Relaxed point defects in MgZn2Cd2Se5 (I-4m2)

Each is one defect in a periodic cell, named by the atoms that it adds and removes. Nearby atoms may have rearranged, and its site needn't be the most stable one. Unless it was free, the lattice is the bulk crystal's, which may come from another functional.

Cd in place of one Se atom (Cd19Mg9Se44Zn18, charge +4), relaxed in r2SCAN+rVV10:
90
Lattice="12.4221 0 0 0 12.4221 0 6.2111 6.2111 14.8367" pbc="T T T"
Mg 4.156 0.002 0.004
Mg 4.158 4.138 0.005
Se 8.243 2.074 1.448
Se 4.153 2.069 1.492
Se 12.451 2.071 1.468
Se 4.184 6.218 1.474
Se 8.303 6.212 1.508
Se 12.47 6.219 1.504
Se 4.183 10.343 1.472
Se 8.305 10.361 1.506
Se 12.47 10.351 1.503
Zn 10.345 2.08 2.589
Zn 10.388 6.477 2.686
Zn 10.388 10.116 2.688
Zn 2.088 2.063 2.787
Zn 6.21 2.07 2.82
Zn 6.22 6.243 2.835
Zn 2.155 6.264 2.812
Zn 2.155 10.296 2.811
Zn 6.222 10.335 2.83
Se 2.153 4.137 4.116
Se 6.154 4.141 4.137
Se 10.253 4.16 4.139
Se 2.151 12.418 4.121
Se 6.156 12.429 4.142
Se 10.255 12.432 4.149
Se 2.072 8.28 4.209
Se 6.219 8.29 4.166
Se 10.413 8.295 4.284
Cd 12.479 4.702 5.407
Cd 12.476 11.847 5.408
Cd 10.319 14.513 5.731
Cd 4.144 4.205 5.83
Cd 8.05 4.373 5.834
Cd 4.166 8.283 5.787
Cd 8.244 8.295 5.784
Cd 8.052 12.222 5.843
Cd 4.144 12.358 5.832
Cd 12.51 8.27 5.925
Se 4.172 6.237 7.423
Se 4.173 10.324 7.426
Se 4.138 14.493 7.383
Se 8.329 14.507 7.403
Se 12.432 6.14 7.494
Se 8.272 6.294 7.482
Se 8.272 10.291 7.484
Se 12.435 10.403 7.491
Cd 6.185 6.249 9.094
Cd 14.575 6.238 9.056
Cd 10.326 6.261 9.072
Cd 6.188 10.321 9.096
Cd 10.328 10.303 9.069
Cd 14.575 10.315 9.057
Cd 6.06 14.496 9.166
Cd 14.933 14.488 9.385
Cd 9.884 14.491 9.529
Se 6.217 8.282 10.71
Se 10.364 8.281 10.699
Se 14.491 8.276 10.677
Se 10.391 12.326 10.724
Se 6.249 12.406 10.683
Se 14.508 12.354 10.705
Se 6.247 16.583 10.684
Se 14.509 16.622 10.706
Se 10.39 16.656 10.725
Zn 8.287 8.268 12.023
Zn 12.435 8.267 12.019
Zn 16.563 8.27 12.008
Zn 16.601 12.39 12.049
Zn 8.301 12.367 12.065
Zn 12.461 12.423 12.077
Zn 12.461 16.549 12.074
Zn 8.301 16.583 12.065
Zn 16.6 16.57 12.054
Se 8.315 14.48 13.33
Se 8.295 6.217 13.374
Se 12.431 6.207 13.359
Se 16.577 6.216 13.359
Se 8.294 10.325 13.379
Se 12.431 10.342 13.353
Se 16.575 10.333 13.36
Se 12.45 14.49 13.368
Se 16.59 14.484 13.354
Mg 6.216 10.368 14.822
Mg 14.501 10.373 14.81
Mg 6.254 14.496 14.813
Mg 10.368 14.492 14.829
Mg 14.519 14.497 14.834
Mg 6.218 18.623 14.818
Mg 14.503 18.621 14.81

Cd in place of one Se atom (Cd19Mg9Se44Zn18, charge -2), relaxed in r2SCAN+rVV10:
90
Lattice="12.4221 0 0 0 12.4221 0 6.2111 6.2111 14.8367" pbc="T T T"
Mg 12.355 0.03 0.002
Mg 8.317 4.111 0.045
Mg 12.385 4.12 0.036
Se 4.213 2.045 1.439
Se 4.16 6.232 1.436
Se 8.216 6.27 1.405
Se 12.417 6.25 1.447
Se 8.316 2.035 1.514
Se 12.425 2.067 1.521
Se 4.174 10.343 1.468
Se 8.32 10.38 1.525
Se 12.407 10.382 1.489
Zn 10.297 6.351 2.728
Zn 2.154 2.034 2.78
Zn 6.208 6.201 2.842
Zn 2.086 6.288 2.787
Zn 2.085 10.368 2.816
Zn 10.365 2.047 2.915
Zn 6.245 2.06 2.859
Zn 6.236 10.37 2.855
Zn 10.392 10.472 2.947
Se 2.226 4.174 4.03
Se 10.252 4.275 3.968
Se 2.124 12.426 4.124
Se 6.234 4.131 4.202
Se 2.047 8.312 4.165
Se 6.209 8.28 4.174
Se 10.367 8.338 4.178
Se 6.249 12.428 4.221
Se 10.552 12.488 4.33
Cd 12.485 3.967 5.411
Cd 8.361 4.045 5.819
Cd 4.121 8.297 5.794
Cd 8.292 8.284 5.804
Cd 4.137 12.512 5.831
Cd 8.373 12.488 5.809
Cd 4.161 4.054 5.864
Cd 12.418 8.38 5.886
Cd 12.808 13.175 6.063
Se 12.485 6.134 7.24
Se 12.408 10.579 7.298
Cd 11.183 15.205 7.348
Se 4.139 6.209 7.393
Se 8.291 6.185 7.388
Se 4.109 10.369 7.407
Se 8.275 10.36 7.412
Se 3.898 14.49 7.539
Se 8.393 14.46 7.539
Cd 13.672 14.115 8.647
Cd 10.45 6.034 8.909
Cd 6.136 14.475 8.922
Cd 14.443 6.095 8.995
Cd 6.216 6.185 9.006
Cd 10.418 10.294 8.959
Cd 14.394 10.336 8.992
Cd 6.191 10.354 9.013
Cd 11.029 14.343 9.835
Se 14.412 16.352 10.479
Se 10.36 8.173 10.565
Se 14.48 8.218 10.59
Se 6.208 8.267 10.632
Se 6.188 12.426 10.649
Se 6.152 16.53 10.63
Se 14.49 12.377 10.659
Se 10.244 16.662 10.845
Se 10.306 12.127 10.892
Zn 8.303 8.248 11.941
Zn 12.412 8.221 11.932
Zn 16.43 16.516 11.86
Zn 12.465 16.594 11.938
Zn 16.54 8.248 11.958
Zn 16.537 12.39 11.976
Zn 12.504 12.26 12.064
Zn 8.178 12.366 12.071
Zn 8.149 16.577 12.062
Se 12.451 6.194 13.344
Se 16.53 6.165 13.285
Se 16.56 10.311 13.341
Se 12.407 14.469 13.279
Se 16.525 14.493 13.312
Se 8.227 6.244 13.386
Se 12.462 10.218 13.407
Se 8.237 10.273 13.39
Se 8.236 14.477 13.368
Mg 14.504 6.212 14.835
Mg 10.347 10.342 14.821
Mg 10.361 14.509 14.784
Mg 18.572 14.541 14.822
Mg 14.451 14.566 14.792
Mg 10.356 18.607 14.795

Cd in place of one Se atom (Cd19Mg9Se44Zn18, charge +1, atomic moments summing to 0.5 μB), relaxed in r2SCAN+rVV10:
90
Lattice="12.4221 0 0 0 12.4221 0 6.2111 6.2111 14.8367" pbc="T T T"
Mg 12.423 4.153 0.009
Mg 12.421 8.282 0.004
Mg 12.418 12.412 0.014
Se 8.389 6.128 1.365
Se 4.113 6.155 1.42
Se 4.146 2.037 1.479
Se 8.287 2.03 1.476
Se 12.431 2.07 1.484
Se 12.443 6.228 1.515
Se 4.131 10.311 1.517
Se 8.282 10.311 1.515
Se 12.424 10.338 1.522
Zn 6.282 5.996 2.568
Zn 6.207 10.811 2.612
Zn 2.08 2.071 2.827
Zn 6.221 2.095 2.809
Zn 10.365 2.066 2.818
Zn 2.099 6.207 2.846
Zn 10.37 6.183 2.837
Zn 2.049 10.339 2.906
Zn 10.379 10.361 2.889
Cd 6.199 8.195 3.973
Se 6.214 4.137 4.146
Se 2.067 4.137 4.164
Se 10.37 4.126 4.165
Se 2.181 8.27 4.231
Se 10.254 8.268 4.197
Se 2.055 12.429 4.177
Se 10.364 12.432 4.18
Se 6.203 12.517 4.254
Cd 8.293 4.123 5.757
Cd 12.429 4.13 5.808
Cd 4.135 4.179 5.772
Cd 12.425 8.269 5.755
Cd 12.422 12.424 5.828
Cd 4.074 12.481 5.834
Cd 8.332 12.464 5.821
Cd 8.317 8.345 5.994
Cd 4.22 8.446 5.967
Se 4.135 6.247 7.392
Se 8.248 6.176 7.406
Se 12.406 6.217 7.398
Se 12.4 10.324 7.401
Se 8.281 14.524 7.427
Se 12.422 14.491 7.43
Se 4.137 14.559 7.421
Se 8.259 10.442 7.49
Se 4.101 10.494 7.538
Cd 6.177 6.187 9.04
Cd 10.341 6.201 9.025
Cd 14.478 6.212 9.017
Cd 6.204 14.495 9.036
Cd 10.351 14.493 9.046
Cd 14.492 14.5 9.046
Cd 6.188 10.373 9.118
Cd 10.369 10.357 9.07
Cd 14.411 10.356 9.093
Se 6.206 8.254 10.651
Se 10.34 8.262 10.654
Se 14.488 8.259 10.665
Se 10.352 12.429 10.675
Se 14.486 12.44 10.68
Se 6.214 12.458 10.691
Se 6.206 16.554 10.667
Se 10.342 16.565 10.66
Se 14.486 16.574 10.659
Zn 8.27 8.256 11.989
Zn 12.413 8.251 11.985
Zn 16.568 8.25 11.991
Zn 8.286 12.412 12.012
Zn 12.422 12.409 12.002
Zn 16.561 12.413 12.006
Zn 8.276 16.545 11.997
Zn 16.557 16.543 11.994
Zn 12.414 16.557 11.987
Se 8.265 6.192 13.347
Se 16.572 6.188 13.348
Se 8.258 10.329 13.327
Se 12.416 10.326 13.328
Se 16.599 10.326 13.314
Se 12.42 14.49 13.338
Se 12.415 6.191 13.357
Se 8.281 14.491 13.359
Se 16.567 14.492 13.354
Mg 10.328 10.289 14.783
Mg 14.52 10.258 14.75
Mg 10.362 14.457 14.811
Mg 14.483 14.459 14.802
Mg 10.329 18.612 14.815
Mg 14.504 18.609 14.809

Cd in place of one Se atom (Cd19Mg9Se44Zn18, charge +3, atomic moments summing to 0.5 μB), relaxed in r2SCAN+rVV10:
90
Lattice="12.4221 0 0 0 12.4221 0 6.2111 6.2111 14.8367" pbc="T T T"
Mg 8.306 8.284 0.018
Se 4.139 2.071 1.474
Se 8.25 2.074 1.452
Se 12.421 2.072 1.485
Se 4.158 6.216 1.483
Se 8.301 6.204 1.513
Se 12.435 6.209 1.503
Se 4.159 10.347 1.48
Se 8.305 10.365 1.51
Se 12.441 10.357 1.502
Zn 10.323 2.079 2.699
Zn 2.076 2.07 2.785
Zn 6.204 2.068 2.807
Zn 6.216 6.231 2.831
Zn 2.104 6.26 2.812
Zn 10.375 6.328 2.788
Zn 2.11 10.318 2.814
Zn 6.218 10.339 2.823
Zn 10.38 10.25 2.783
Se 2.133 4.141 4.123
Se 6.157 4.136 4.135
Se 2.135 12.43 4.129
Se 6.158 12.428 4.137
Se 10.275 4.116 4.174
Se 2.077 8.288 4.195
Se 6.219 8.288 4.162
Se 10.38 8.291 4.241
Se 10.272 12.463 4.174
Cd 12.494 4.466 5.575
Cd 12.491 12.101 5.571
Cd 4.143 4.206 5.813
Cd 8.123 4.299 5.784
Cd 4.164 8.283 5.784
Cd 8.252 8.286 5.79
Cd 12.468 8.284 5.849
Cd 8.123 12.275 5.788
Cd 4.145 12.362 5.817
Cd 10.79 14.499 6.125
Se 8.314 14.498 7.339
Se 4.167 6.235 7.424
Se 4.166 10.329 7.424
Se 4.131 14.495 7.374
Se 12.43 6.18 7.466
Se 8.27 6.25 7.45
Se 8.267 10.319 7.451
Se 12.43 10.387 7.465
Cd 10.326 6.25 9.048
Cd 14.551 6.245 9.043
Cd 10.325 10.311 9.047
Cd 14.551 10.313 9.042
Cd 6.201 6.236 9.077
Cd 6.199 10.33 9.079
Cd 6.142 14.495 9.085
Cd 9.97 14.49 9.385
Cd 14.915 14.489 9.359
Se 6.214 8.281 10.692
Se 10.361 8.279 10.68
Se 14.492 8.278 10.676
Se 6.229 12.422 10.663
Se 10.377 12.353 10.696
Se 14.497 12.356 10.693
Se 6.228 16.564 10.665
Se 10.376 16.627 10.697
Se 14.501 16.623 10.694
Zn 8.285 8.27 12.011
Zn 12.429 8.267 12.012
Zn 16.566 8.269 12.007
Zn 8.28 12.395 12.039
Zn 16.591 12.395 12.039
Zn 8.28 16.567 12.041
Zn 16.592 16.566 12.048
Zn 12.444 12.424 12.056
Zn 12.445 16.541 12.052
Se 12.425 6.201 13.348
Se 12.424 10.345 13.346
Se 8.294 14.485 13.341
Se 8.286 6.21 13.356
Se 16.573 6.212 13.357
Se 8.286 10.339 13.356
Se 16.572 10.338 13.355
Se 12.444 14.488 13.368
Se 16.574 14.483 13.352
Mg 6.216 6.209 14.83
Mg 6.215 10.357 14.83
Mg 10.356 10.357 14.833
Mg 14.495 10.37 14.817
Mg 6.226 14.494 14.833
Mg 10.356 14.493 14.834
Mg 10.356 18.63 14.832
Mg 14.496 18.623 14.818

Cd in place of one Se atom (Cd19Mg9Se44Zn18, charge -1, atomic moments summing to 0.5 μB), relaxed in r2SCAN+rVV10:
90
Lattice="12.4221 0 0 0 12.4221 0 6.2111 6.2111 14.8367" pbc="T T T"
Mg 12.388 0.024 0.016
Mg 8.296 4.133 0.005
Mg 12.396 4.119 0.024
Se 8.203 6.249 1.421
Se 4.178 2.07 1.465
Se 8.242 2.064 1.476
Se 12.411 2.069 1.523
Se 4.153 6.227 1.455
Se 12.409 6.224 1.467
Se 4.167 10.342 1.459
Se 8.238 10.34 1.452
Se 12.405 10.357 1.476
Zn 10.288 6.303 2.74
Zn 2.117 2.068 2.794
Zn 10.301 2.059 2.819
Zn 2.082 6.259 2.798
Zn 2.084 10.329 2.789
Zn 10.312 10.341 2.802
Zn 6.209 2.075 2.881
Zn 6.194 6.175 2.863
Zn 6.211 10.38 2.863
Se 10.2 4.217 3.99
Se 2.156 4.166 4.083
Se 2.177 12.407 4.081
Se 10.307 12.397 4.106
Se 2.036 8.294 4.164
Se 6.194 8.278 4.16
Se 10.352 8.299 4.162
Se 6.218 12.446 4.247
Se 6.202 4.122 4.254
Cd 12.371 4.044 5.454
Cd 12.502 12.671 5.606
Cd 4.115 8.292 5.781
Cd 8.269 8.28 5.78
Cd 8.331 4.028 5.855
Cd 4.099 4.058 5.885
Cd 12.403 8.299 5.862
Cd 4.115 12.519 5.877
Cd 8.333 12.532 5.861
Se 12.44 6.092 7.288
Se 12.412 10.498 7.296
Cd 11.784 14.633 7.265
Se 4.137 6.216 7.4
Se 8.27 6.193 7.382
Se 4.117 10.36 7.404
Se 8.257 10.364 7.387
Se 3.915 14.496 7.607
Se 8.646 14.493 7.588
Cd 10.4 6.177 8.928
Cd 10.381 10.354 8.94
Cd 6.294 14.484 8.896
Cd 6.212 6.203 9.018
Cd 14.445 6.182 8.976
Cd 6.193 10.348 9.018
Cd 14.417 10.347 8.977
Cd 13.936 14.409 9.107
Cd 11.123 14.485 9.841
Se 6.198 8.274 10.641
Se 10.347 8.263 10.584
Se 14.471 8.262 10.607
Se 6.2 12.444 10.623
Se 6.202 16.525 10.616
Se 14.478 16.562 10.645
Se 14.498 12.345 10.7
Se 10.297 12.236 10.804
Se 10.282 16.736 10.802
Zn 12.404 8.258 11.942
Zn 16.552 16.536 11.944
Zn 8.287 8.26 11.953
Zn 16.538 8.252 11.967
Zn 12.442 12.287 12.044
Zn 8.195 12.378 12.048
Zn 16.575 12.399 11.988
Zn 12.437 16.676 12.012
Zn 8.194 16.572 12.051
Se 12.394 14.496 13.248
Se 16.56 6.189 13.324
Se 16.568 10.318 13.339
Se 16.549 14.485 13.327
Se 8.242 6.24 13.374
Se 12.428 6.264 13.386
Se 8.245 10.298 13.371
Se 12.428 10.263 13.39
Se 8.259 14.479 13.356
Mg 10.335 6.212 14.829
Mg 14.505 6.217 14.834
Mg 10.335 10.351 14.832
Mg 10.37 14.498 14.794
Mg 14.437 14.514 14.76
Mg 18.606 14.504 14.827

Zn in place of one Se atom (Cd18Mg9Se44Zn19, charge +2), relaxed in r2SCAN+rVV10:
90
Lattice="12.4221 0 0 0 12.4221 0 6.2111 6.2111 14.8367" pbc="T T T"
Mg 0.001 0.006 0.001
Mg 0.003 4.139 0.002
Mg 4.14 4.147 0.002
Mg 4.13 8.281 0.024
Mg 8.296 8.285 0.006
Mg 4.14 12.419 0.002
Se 4.141 2.071 1.48
Se 8.275 2.074 1.463
Se 12.423 2.072 1.493
Se 4.13 6.206 1.503
Se 8.291 6.211 1.492
Se 12.429 6.212 1.492
Se 4.135 10.358 1.499
Se 8.291 10.358 1.491
Se 12.426 10.356 1.49
Zn 2.083 2.065 2.809
Zn 6.218 2.067 2.804
Zn 10.339 2.077 2.781
Zn 2.065 6.227 2.849
Zn 6.216 6.215 2.822
Zn 10.367 6.269 2.815
Zn 2.067 10.344 2.838
Zn 6.218 10.345 2.82
Zn 10.366 10.321 2.816
Se 6.173 4.131 4.148
Se 6.175 12.429 4.148
Se 2.079 4.12 4.171
Se 10.328 4.14 4.156
Se 2.062 8.289 4.189
Se 6.207 8.282 4.156
Se 10.359 8.294 4.201
Se 2.078 12.442 4.176
Se 10.329 12.443 4.159
Cd 12.456 4.091 5.744
Cd 8.216 4.275 5.731
Cd 8.219 12.296 5.732
Cd 4.134 4.206 5.793
Cd 4.148 8.284 5.778
Cd 8.258 8.284 5.777
Cd 12.431 8.293 5.82
Cd 4.137 12.36 5.794
Cd 12.454 12.503 5.752
Zn 10.852 14.511 6.537
Se 8.392 14.496 7.321
Se 12.43 6.132 7.379
Se 4.148 6.232 7.423
Se 8.268 6.231 7.427
Se 4.146 10.333 7.425
Se 8.264 10.335 7.426
Se 12.426 10.449 7.379
Se 4.155 14.494 7.369
Cd 14.493 6.244 9.009
Cd 10.361 6.257 8.991
Cd 10.357 10.302 8.99
Cd 14.49 10.316 9.009
Cd 6.204 14.493 9.037
Cd 6.201 6.232 9.051
Cd 6.198 10.329 9.054
Cd 14.91 14.488 9.329
Cd 10.051 14.487 9.397
Se 6.241 12.427 10.641
Se 6.24 16.556 10.642
Se 6.21 8.278 10.678
Se 10.357 8.278 10.653
Se 14.48 8.279 10.657
Se 10.381 12.326 10.687
Se 14.495 12.359 10.679
Se 14.493 16.619 10.676
Se 10.375 16.651 10.686
Zn 8.284 8.267 12.001
Zn 12.419 8.266 12.002
Zn 16.557 8.266 11.999
Zn 8.284 12.396 12.032
Zn 16.6 12.399 12.017
Zn 12.439 16.545 12.046
Zn 8.281 16.565 12.035
Zn 16.598 16.564 12.016
Zn 12.443 12.422 12.052
Se 12.421 6.204 13.348
Se 16.571 6.204 13.344
Se 8.284 10.337 13.349
Se 12.421 10.342 13.345
Se 16.573 10.341 13.341
Se 8.293 14.484 13.339
Se 16.571 14.486 13.334
Se 8.283 6.21 13.351
Se 12.42 14.489 13.365
Mg 14.496 6.206 14.825
Mg 14.497 10.363 14.824
Mg 6.218 14.495 14.833

Zn in place of one Se atom (Cd18Mg9Se44Zn19, charge +4), relaxed in r2SCAN+rVV10:
90
Lattice="12.4221 0 0 0 12.4221 0 6.2111 6.2111 14.8367" pbc="T T T"
Mg 4.161 4.143 -0.001
Se 4.173 2.069 1.48
Se 8.275 2.073 1.464
Se 12.483 2.069 1.453
Se 4.179 6.221 1.473
Se 8.298 6.21 1.51
Se 12.459 6.205 1.525
Se 4.177 10.342 1.472
Se 8.299 10.358 1.508
Se 12.459 10.358 1.523
Zn 10.394 2.076 2.591
Zn 10.372 6.484 2.686
Zn 10.372 10.093 2.685
Zn 2.115 2.068 2.781
Zn 6.222 2.068 2.815
Zn 6.214 6.239 2.835
Zn 2.155 6.262 2.82
Zn 2.153 10.301 2.821
Zn 6.215 10.334 2.83
Se 2.159 4.136 4.119
Se 6.171 4.138 4.138
Se 2.16 12.427 4.12
Se 6.171 12.428 4.143
Se 10.278 4.08 4.213
Se 2.071 8.282 4.209
Se 6.211 8.289 4.164
Se 10.273 12.503 4.218
Se 10.407 8.289 4.298
Cd 12.499 4.635 5.466
Cd 12.495 11.936 5.464
Zn 9.912 14.506 5.483
Cd 4.155 4.209 5.824
Cd 4.162 8.284 5.792
Cd 8.229 8.291 5.784
Cd 4.154 12.361 5.826
Cd 8.043 4.406 5.853
Cd 12.516 8.285 5.933
Cd 8.045 12.178 5.859
Se 8.406 14.502 7.341
Se 4.176 6.236 7.425
Se 4.174 10.33 7.425
Se 4.135 14.496 7.373
Se 12.441 6.153 7.497
Se 8.274 6.309 7.503
Se 8.274 10.269 7.503
Se 12.44 10.417 7.496
Cd 6.181 6.247 9.104
Cd 14.579 6.244 9.062
Cd 10.341 6.256 9.08
Cd 6.18 10.317 9.103
Cd 10.341 10.307 9.079
Cd 14.578 10.319 9.063
Cd 6.085 14.493 9.12
Cd 14.937 14.49 9.38
Cd 9.954 14.49 9.474
Se 6.218 8.281 10.717
Se 10.367 8.28 10.705
Se 14.496 8.28 10.685
Se 10.389 12.336 10.724
Se 6.252 12.419 10.665
Se 14.511 12.36 10.707
Se 6.245 16.564 10.667
Se 10.384 16.645 10.725
Se 14.51 16.621 10.704
Zn 8.289 8.269 12.026
Zn 12.437 8.267 12.023
Zn 16.566 8.272 12.016
Zn 16.608 12.399 12.043
Zn 8.294 12.375 12.057
Zn 12.46 12.42 12.075
Zn 12.459 16.549 12.069
Zn 8.287 16.575 12.058
Zn 16.601 16.564 12.05
Se 8.299 14.48 13.338
Se 8.295 6.211 13.369
Se 12.438 6.205 13.36
Se 16.579 6.21 13.357
Se 8.297 10.332 13.374
Se 12.439 10.343 13.357
Se 16.58 10.342 13.358
Se 12.444 14.49 13.363
Se 16.59 14.484 13.361
Mg 14.509 6.202 14.816
Mg 6.22 10.37 14.819
Mg 14.509 10.367 14.816
Mg 6.245 14.492 14.835
Mg 10.362 14.493 14.823
Mg 14.51 14.495 14.832
Mg 6.22 18.616 14.816
Mg 10.369 18.631 14.835

Zn in place of one Se atom (Cd18Mg9Se44Zn19, charge -2), relaxed in r2SCAN+rVV10:
90
Lattice="12.4221 0 0 0 12.4221 0 6.2111 6.2111 14.8367" pbc="T T T"
Mg 12.355 0.023 0.001
Mg 8.294 4.121 0.025
Mg 12.386 4.124 0.024
Se 4.152 6.227 1.449
Se 8.192 6.266 1.409
Se 8.306 2.041 1.501
Se 4.205 2.06 1.462
Se 12.414 2.069 1.514
Se 12.4 6.242 1.454
Se 4.188 10.344 1.471
Se 8.328 10.379 1.528
Se 12.417 10.373 1.482
Zn 10.278 6.349 2.729
Zn 2.129 2.06 2.794
Zn 2.078 6.261 2.791
Zn 2.093 10.342 2.803
Zn 10.355 2.037 2.914
Zn 6.251 2.073 2.875
Zn 6.193 6.181 2.864
Zn 6.248 10.373 2.866
Zn 10.405 10.469 2.942
Se 10.166 4.265 3.955
Se 2.129 4.176 4.07
Se 2.193 12.411 4.091
Se 6.21 4.126 4.241
Se 2.046 8.295 4.165
Se 6.204 8.275 4.179
Se 10.358 8.334 4.175
Se 6.303 12.435 4.234
Se 10.585 12.48 4.327
Cd 12.322 4.041 5.44
Cd 4.117 8.282 5.8
Cd 8.287 8.291 5.807
Cd 4.189 12.514 5.835
Cd 8.433 12.514 5.84
Cd 4.095 4.041 5.858
Cd 8.348 4.043 5.863
Cd 12.411 8.336 5.872
Cd 12.912 13.002 6.046
Se 12.447 6.134 7.282
Se 12.401 10.505 7.315
Zn 11.702 14.961 7.272
Se 4.122 6.195 7.399
Se 8.279 6.2 7.402
Se 4.109 10.362 7.405
Se 8.272 10.371 7.414
Se 3.922 14.479 7.55
Se 8.49 14.483 7.581
Cd 13.698 13.98 8.707
Cd 10.419 6.141 8.95
Cd 6.193 14.483 8.875
Cd 14.435 6.044 9.005
Cd 6.198 6.178 9.015
Cd 14.402 10.282 8.997
Cd 6.185 10.36 9.02
Cd 10.397 10.371 8.989
Cd 10.781 14.527 9.521
Se 14.413 16.306 10.483
Se 14.475 8.178 10.602
Se 6.201 8.267 10.634
Se 10.344 8.256 10.6
Se 6.185 12.445 10.637
Se 6.152 16.517 10.627
Se 14.472 12.319 10.686
Se 10.298 12.304 10.804
Se 10.256 16.724 10.842
Zn 16.429 16.491 11.863
Zn 12.471 16.589 11.935
Zn 12.409 8.24 11.951
Zn 16.537 8.239 11.961
Zn 8.282 8.268 11.965
Zn 12.438 12.325 12.04
Zn 8.197 12.396 12.041
Zn 16.544 12.391 11.977
Zn 8.153 16.592 12.052
Se 16.532 6.149 13.282
Se 12.448 6.202 13.346
Se 16.555 10.308 13.338
Se 12.405 14.493 13.291
Se 16.526 14.477 13.324
Se 8.231 6.253 13.394
Se 8.244 10.313 13.376
Se 12.434 10.266 13.382
Se 8.245 14.497 13.367
Mg 10.358 6.199 14.811
Mg 14.503 6.209 14.832
Mg 10.343 10.344 14.828
Mg 10.363 14.506 14.796
Mg 18.582 14.527 14.821
Mg 14.448 14.562 14.799

Zn in place of one Se atom (Cd18Mg9Se44Zn19, charge +3, atomic moments summing to 0.5 μB), relaxed in r2SCAN+rVV10:
90
Lattice="12.4221 0 0 0 12.4221 0 6.2111 6.2111 14.8367" pbc="T T T"
Mg 4.145 4.148 0.002
Mg 0.019 8.283 0.004
Mg 4.134 8.281 0.021
Mg 8.312 8.285 0.022
Mg 4.145 12.42 0.002
Se 8.247 2.074 1.433
Se 4.141 2.072 1.48
Se 12.427 2.073 1.483
Se 4.144 6.209 1.5
Se 8.301 6.203 1.52
Se 12.438 6.206 1.513
Se 4.146 10.355 1.495
Se 8.305 10.368 1.518
Se 12.439 10.362 1.509
Zn 10.321 2.077 2.666
Zn 2.085 2.066 2.8
Zn 6.209 2.069 2.804
Zn 2.095 6.232 2.849
Zn 6.208 6.231 2.836
Zn 10.379 6.346 2.783
Zn 10.382 10.228 2.782
Zn 2.097 10.325 2.842
Zn 6.211 10.339 2.827
Se 6.147 4.134 4.139
Se 6.151 12.431 4.141
Se 2.086 4.118 4.162
Se 10.259 4.088 4.177
Se 2.073 8.282 4.201
Se 6.211 8.288 4.167
Se 2.09 12.439 4.16
Se 10.258 12.494 4.182
Se 10.376 8.288 4.256
Cd 12.446 4.247 5.68
Cd 12.448 12.319 5.673
Cd 4.124 4.212 5.808
Cd 8.108 4.325 5.787
Cd 4.157 8.284 5.795
Cd 8.241 8.287 5.797
Cd 8.11 12.255 5.794
Cd 4.127 12.36 5.81
Zn 10.571 14.505 5.821
Cd 12.471 8.285 5.862
Se 8.485 14.501 7.28
Se 12.429 6.137 7.431
Se 4.16 6.232 7.432
Se 4.16 10.335 7.431
Se 12.428 10.433 7.43
Se 4.177 14.497 7.37
Se 8.275 6.257 7.463
Se 8.274 10.315 7.464
Cd 10.355 6.248 9.041
Cd 14.526 6.237 9.036
Cd 10.354 10.314 9.041
Cd 14.526 10.322 9.035
Cd 6.218 14.495 9.031
Cd 6.197 6.238 9.078
Cd 6.196 10.327 9.08
Cd 9.998 14.491 9.418
Cd 14.963 14.49 9.361
Se 6.256 12.438 10.639
Se 6.259 16.548 10.639
Se 6.213 8.28 10.695
Se 10.363 8.279 10.675
Se 14.486 8.279 10.666
Se 10.39 12.345 10.709
Se 14.508 12.365 10.696
Se 10.387 16.637 10.709
Se 14.509 16.615 10.697
Zn 8.287 8.27 12.01
Zn 12.429 8.268 12.012
Zn 16.56 8.268 12.004
Zn 8.288 12.392 12.04
Zn 16.617 12.406 12.022
Zn 8.288 16.569 12.046
Zn 16.62 16.559 12.023
Zn 12.456 12.431 12.07
Zn 12.454 16.532 12.066
Se 16.581 6.202 13.344
Se 16.581 10.346 13.342
Se 8.296 14.484 13.345
Se 16.583 14.487 13.35
Se 8.287 6.212 13.358
Se 12.425 6.2 13.35
Se 8.287 10.338 13.357
Se 12.425 10.346 13.35
Se 12.439 14.487 13.391
Mg 6.216 6.212 14.829
Mg 6.216 10.358 14.829
Mg 14.503 10.378 14.808
Mg 14.503 18.616 14.807
